Relaxed structures: P-3m1 Ge2Sb2Te5(0001) on Pmn21 Cu3AsS4(010)

6 cells of Ge2Sb2Te5(0001) on 2 of Cu3AsS4(010), with [1-100] along [100]; the film is strained by −0.2% and −4.0% in the plane and +2.3% along its normal. The learned potential PET-MAD placed the film on the substrate, for up to three pairs of terminations. DFT then relaxed up to 6 Å on each side of the interface, with the rest of the substrate held and the rest of the film rigid, and the same atoms of each slab alone.

The interface (16 As, 48 Cu, 24 Ge, 64 S, 24 Sb and 60 Te atoms), relaxed in r2SCAN+rVV10:
236
Lattice="0 7.3351 0 -12.2147 0 0 0 0 71.68" pbc="T T F"
S -11.546 1.859 6.547
S -5.438 1.859 6.547
S -11.544 5.47 6.549
S -5.437 5.47 6.549
Cu -9.489 1.772 7.264
Cu -3.382 1.772 7.264
Cu -9.488 5.554 7.265
Cu -3.381 5.554 7.265
S -8.39 3.664 7.523
S -2.282 3.664 7.523
As -6.136 3.664 7.63
As -0.029 3.664 7.63
Cu -12.137 7.332 7.757
Cu -6.029 7.332 7.757
S -8.333 7.331 7.863
S -2.226 7.331 7.863
Cu -9.183 3.666 9.698
Cu -3.075 3.666 9.698
S -11.462 3.672 9.75
S -5.355 3.672 9.75
S -11.416 7.334 9.928
As -9.173 7.333 9.942
S -5.309 7.334 9.928
As -3.065 7.333 9.942
S -8.408 1.86 10.934
Cu -6.151 1.872 10.867
S -2.3 1.86 10.934
Cu -0.043 1.872 10.867
S -8.411 5.471 10.935
Cu -6.153 5.469 10.873
S -2.304 5.471 10.935
Cu -0.045 5.469 10.873
S -11.461 1.839 12.999
S -5.354 1.839 12.999
S -11.461 5.497 12.999
S -5.354 5.497 12.999
Cu -9.205 1.821 13.059
Cu -3.098 1.821 13.059
Cu -9.205 5.515 13.059
Cu -3.098 5.515 13.059
S -8.344 3.668 14.042
S -2.236 3.668 14.042
Cu -6.113 0 14.144
Cu -0.006 0 14.144
As -12.213 3.668 14.069
As -6.106 3.668 14.069
S -8.382 0 14.151
S -2.275 0 14.151
As -9.159 0 16.241
As -3.052 0 16.241
S -11.436 3.668 16.159
Cu -9.167 3.668 16.166
S -5.329 3.668 16.159
Cu -3.06 3.668 16.166
S -11.397 0 16.268
S -5.29 0 16.268
S -8.408 1.829 17.311
Cu -6.151 1.847 17.251
S -2.3 1.829 17.311
Cu -0.044 1.847 17.251
S -8.408 5.506 17.311
Cu -6.151 5.488 17.251
S -2.3 5.506 17.311
Cu -0.044 5.488 17.251
S -11.461 1.839 19.382
Cu -9.205 1.821 19.442
S -5.354 1.839 19.382
Cu -3.098 1.821 19.442
S -11.461 5.497 19.382
Cu -9.205 5.515 19.442
S -5.354 5.497 19.382
Cu -3.098 5.515 19.442
S -8.344 3.668 20.425
S -2.236 3.668 20.425
S -8.382 0 20.534
Cu -6.113 0 20.527
S -2.275 0 20.534
Cu -0.006 0 20.527
As -12.213 3.668 20.452
As -6.106 3.668 20.452
S -11.436 3.668 22.542
Cu -9.167 3.668 22.549
S -5.329 3.668 22.542
Cu -3.06 3.668 22.549
As -9.159 0 22.623
As -3.052 0 22.623
S -11.397 0 22.65
S -5.29 0 22.65
Cu -6.151 1.847 23.634
Cu -0.044 1.847 23.634
Cu -6.151 5.488 23.634
Cu -0.044 5.488 23.634
S -8.408 1.829 23.693
S -2.3 1.829 23.693
S -8.408 5.506 23.693
S -2.3 5.506 23.693
S -11.475 1.815 25.775
Cu -9.224 1.814 25.82
S -5.363 1.818 25.769
Cu -3.111 1.821 25.823
S -11.475 5.529 25.775
Cu -9.224 5.534 25.821
S -5.364 5.527 25.768
Cu -3.112 5.523 25.822
S -8.365 3.673 26.748
As -6.119 3.673 26.799
S -2.26 3.673 26.783
As -0.015 3.673 26.806
S -8.392 0.007 26.895
S -2.281 0.004 26.889
Cu -6.121 0.005 26.972
Cu -0.011 0.005 26.993
S -11.405 3.677 28.914
Cu -9.135 3.68 28.888
S -5.273 3.673 28.896
Cu -2.998 3.684 28.942
As -9.146 0.013 29.014
As -3.039 0.011 29.009
S -11.402 0.009 29.133
S -5.297 0 29.106
Cu -6.357 1.86 29.538
Cu -0.277 1.863 29.56
Cu -6.362 5.478 29.553
Cu -0.28 5.49 29.559
S -2.389 1.826 30.114
S -8.468 1.857 30.063
S -8.475 5.503 30.064
S -2.388 5.536 30.126
Te -4.558 0.044 32.935
Te -0.449 0.034 32.941
Te -10.675 3.7 32.89
Te -6.564 3.707 32.87
Te -8.624 0.033 33.029
Te -2.494 3.691 32.983
Sb -10.662 1.292 34.708
Sb -6.57 1.296 34.699
Sb -2.505 1.27 34.687
Sb -8.618 4.943 34.658
Sb -4.555 4.966 34.678
Sb -0.453 4.952 34.684
Te -4.535 2.542 36.741
Te -10.639 6.205 36.729
Te -6.585 6.206 36.715
Te -2.511 6.191 36.732
Te -8.613 2.529 36.758
Te -0.482 2.542 36.75
Ge -8.614 0.13 38.443
Ge -4.542 0.13 38.443
Ge -0.471 0.13 38.443
Ge -10.649 3.797 38.443
Ge -6.578 3.797 38.443
Ge -2.506 3.797 38.443
Te -10.65 1.355 40.198
Te -6.578 1.355 40.198
Te -2.507 1.355 40.198
Te -8.614 5.022 40.198
Te -4.542 5.022 40.198
Te -0.471 5.022 40.198
Ge -8.614 2.582 41.952
Ge -4.542 2.582 41.952
Ge -0.47 2.582 41.952
Ge -10.649 6.25 41.952
Ge -6.578 6.25 41.952
Ge -2.506 6.25 41.952
Te -8.614 0.15 43.648
Te -4.543 0.15 43.648
Te -0.471 0.15 43.648
Te -10.65 3.818 43.648
Te -6.579 3.818 43.648
Te -2.507 3.818 43.648
Sb -10.648 1.381 45.721
Sb -6.577 1.381 45.721
Sb -2.505 1.381 45.721
Sb -8.612 5.049 45.721
Sb -4.541 5.049 45.721
Sb -0.469 5.049 45.721
Te -8.614 2.624 47.464
Te -4.542 2.624 47.464
Te -0.471 2.624 47.464
Te -10.649 6.292 47.464
Te -6.578 6.292 47.464
Te -2.506 6.292 47.464
Te -8.614 0.085 50.658
Te -4.542 0.085 50.658
Te -0.471 0.085 50.658
Te -10.65 3.752 50.658
Te -6.578 3.752 50.658
Te -2.507 3.752 50.658
Sb -10.649 1.329 52.4
Sb -6.577 1.329 52.4
Sb -2.506 1.329 52.4
Sb -8.613 4.996 52.4
Sb -4.542 4.996 52.4
Sb -0.47 4.996 52.4
Te -8.614 2.56 54.474
Te -4.543 2.56 54.474
Te -0.471 2.56 54.474
Te -10.65 6.227 54.474
Te -6.579 6.227 54.474
Te -2.507 6.227 54.474
Ge -8.614 0.13 56.166
Ge -4.542 0.13 56.166
Ge -0.471 0.13 56.166
Ge -10.649 3.797 56.166
Ge -6.578 3.797 56.166
Ge -2.506 3.797 56.166
Te -10.65 1.355 57.921
Te -6.578 1.355 57.921
Te -2.507 1.355 57.921
Te -8.614 5.022 57.921
Te -4.542 5.022 57.921
Te -0.471 5.022 57.921
Ge -8.614 2.582 59.675
Ge -4.542 2.582 59.675
Ge -0.47 2.582 59.675
Ge -10.649 6.25 59.675
Ge -6.578 6.25 59.675
Ge -2.506 6.25 59.675
Te -8.613 0.179 61.365
Te -4.541 0.179 61.365
Te -0.469 0.179 61.365
Te -10.648 3.847 61.365
Te -6.577 3.847 61.365
Te -2.505 3.847 61.365
Sb -10.642 1.441 63.425
Sb -6.571 1.441 63.425
Sb -2.499 1.441 63.425
Sb -8.607 5.108 63.425
Sb -4.535 5.108 63.425
Sb -0.463 5.108 63.425
Te -8.61 2.697 65.169
Te -4.538 2.697 65.169
Te -0.467 2.697 65.169
Te -10.646 6.364 65.169
Te -6.574 6.364 65.169
Te -2.503 6.364 65.169

The strained slab of P-3m1 Ge2Sb2Te5(0001) alone (24 Ge, 24 Sb and 60 Te atoms), relaxed in r2SCAN+rVV10:
108
Lattice="0 7.3351 0 -12.2147 0 0 0 0 46.08" pbc="T T F"
Te -8.619 0.025 6.931
Te -4.544 0.025 6.929
Te -0.473 0.025 6.929
Te -10.654 3.693 6.929
Te -6.584 3.692 6.931
Te -2.508 3.694 6.932
Sb -10.653 1.285 8.672
Sb -6.581 1.282 8.672
Sb -2.511 1.284 8.673
Sb -8.62 4.952 8.672
Sb -4.546 4.952 8.672
Sb -0.473 4.951 8.673
Te -8.62 2.543 10.734
Te -4.548 2.542 10.736
Te -0.475 2.542 10.735
Te -10.656 6.21 10.735
Te -6.585 6.209 10.736
Te -2.51 6.208 10.735
Ge -8.619 0.142 12.425
Ge -4.548 0.142 12.425
Ge -0.476 0.142 12.425
Ge -10.655 3.809 12.425
Ge -6.583 3.809 12.425
Ge -2.512 3.809 12.425
Te -10.655 1.367 14.18
Te -6.583 1.367 14.18
Te -2.512 1.367 14.18
Te -8.619 5.035 14.18
Te -4.548 5.035 14.18
Te -0.476 5.035 14.18
Ge -8.619 2.594 15.935
Ge -4.547 2.594 15.935
Ge -0.476 2.594 15.935
Ge -10.655 6.262 15.935
Ge -6.583 6.262 15.935
Ge -2.512 6.262 15.935
Te -8.62 0.162 17.63
Te -4.548 0.162 17.63
Te -0.476 0.162 17.63
Te -10.655 3.83 17.63
Te -6.584 3.83 17.63
Te -2.512 3.83 17.63
Sb -10.653 1.393 19.704
Sb -6.582 1.393 19.704
Sb -2.51 1.393 19.704
Sb -8.618 5.061 19.704
Sb -4.546 5.061 19.704
Sb -0.474 5.061 19.704
Te -8.619 2.636 21.446
Te -4.547 2.636 21.446
Te -0.476 2.636 21.446
Te -10.655 6.304 21.446
Te -6.583 6.304 21.446
Te -2.512 6.304 21.446
Te -8.619 0.097 24.641
Te -4.548 0.097 24.641
Te -0.476 0.097 24.641
Te -10.655 3.764 24.641
Te -6.584 3.764 24.641
Te -2.512 3.764 24.641
Sb -10.654 1.341 26.382
Sb -6.583 1.341 26.382
Sb -2.511 1.341 26.382
Sb -8.619 5.008 26.382
Sb -4.547 5.008 26.382
Sb -0.475 5.008 26.382
Te -8.62 2.572 28.456
Te -4.548 2.572 28.456
Te -0.476 2.572 28.456
Te -10.655 6.24 28.456
Te -6.584 6.24 28.456
Te -2.512 6.24 28.456
Ge -8.619 0.142 30.148
Ge -4.548 0.142 30.148
Ge -0.476 0.142 30.148
Ge -10.655 3.809 30.148
Ge -6.583 3.809 30.148
Ge -2.512 3.809 30.148
Te -10.655 1.367 31.903
Te -6.583 1.367 31.903
Te -2.512 1.367 31.903
Te -8.619 5.035 31.903
Te -4.548 5.035 31.903
Te -0.476 5.035 31.903
Ge -8.619 2.594 33.658
Ge -4.547 2.594 33.658
Ge -0.476 2.594 33.658
Ge -10.655 6.262 33.658
Ge -6.583 6.262 33.658
Ge -2.512 6.262 33.658
Te -8.618 0.192 35.347
Te -4.546 0.192 35.347
Te -0.475 0.192 35.347
Te -10.654 3.859 35.347
Te -6.582 3.859 35.347
Te -2.51 3.859 35.347
Sb -10.648 1.453 37.407
Sb -6.576 1.453 37.407
Sb -2.505 1.453 37.407
Sb -8.612 5.12 37.407
Sb -4.54 5.12 37.407
Sb -0.469 5.12 37.407
Te -8.615 2.709 39.151
Te -4.544 2.709 39.151
Te -0.472 2.709 39.151
Te -10.651 6.376 39.151
Te -6.58 6.376 39.151
Te -2.508 6.376 39.151
